Relaxed crystal structures

HfTiNi2H6 (Amm2), relaxed in r2SCAN:
{"group": "Amm2", "cell": {"a": 4.201, "b": 3.388, "c": 10.15}, "sites": [["Hf", "2a", 0, 0, 0], ["Ti", "2b", 0.5, 0, 0.281], ["Ni", "2a", 0, 0, 0.7126], ["Ni", "2b", 0.5, 0, 0.5727], ["H", "2a", 0, 0, 0.2126], ["H", "2b", 0.5, 0, 0.0781], ["H", "4c", 0.2546, 0, 0.4467], ["H", "4c", 0.2673, 0, 0.8255]]}

Ti4H5 (P-42m), relaxed in r2SCAN:
{"group": "P-42m", "cell": {"a": 4.236, "c": 4.511}, "sites": [["Ti", "4n", 0.2564, 0.2564, 0.2544], ["H", "1a", 0, 0, 0], ["H", "2e", 0.5, 0, 0], ["H", "2f", 0.5, 0, 0.5]]}

ZrTi2H4 (Fd-3m), relaxed in PBEsol:
{"group": "Fd-3m", "origin": 2, "cell": {"a": 8.063}, "sites": [["Zr", "8a", 0.125, 0.125, 0.125], ["Ti", "16d", 0.5, 0.5, 0.5], ["H", "32e", 0.2691, 0.2691, 0.2691]]}

Ti4H9 (I4/mmm), relaxed in r2SCAN:
{"group": "I4/mmm", "cell": {"a": 4.473, "c": 8.622}, "sites": [["Ti", "4c", 0, 0.5, 0], ["Ti", "4e", 0, 0, 0.2416], ["H", "2a", 0, 0, 0], ["H", "16m", 0.2387, 0.2387, 0.3719]]}

LiHf2H6 (Immm), relaxed in r2SCAN:
{"group": "Immm", "cell": {"a": 3.273, "b": 4.7, "c": 9.872}, "sites": [["Li", "2a", 0, 0, 0], ["Hf", "4i", 0, 0, 0.3346], ["H", "4h", 0, 0.2366, 0.5], ["H", "8l", 0, 0.2512, 0.1668]]}

HfVH4 (P4/mmm), relaxed in r2SCAN:
{"group": "P4/mmm", "cell": {"a": 3.181, "c": 4.535}, "sites": [["Hf", "1a", 0, 0, 0], ["V", "1d", 0.5, 0.5, 0.5], ["H", "4i", 0, 0.5, 0.2734]]}

LiHf2H6 (I4/mmm), relaxed in r2SCAN:
{"group": "I4/mmm", "cell": {"a": 3.27, "c": 14.315}, "sites": [["Li", "2a", 0, 0, 0], ["Hf", "4e", 0, 0, 0.3341], ["H", "4d", 0, 0.5, 0.25], ["H", "8g", 0, 0.5, 0.0864]]}
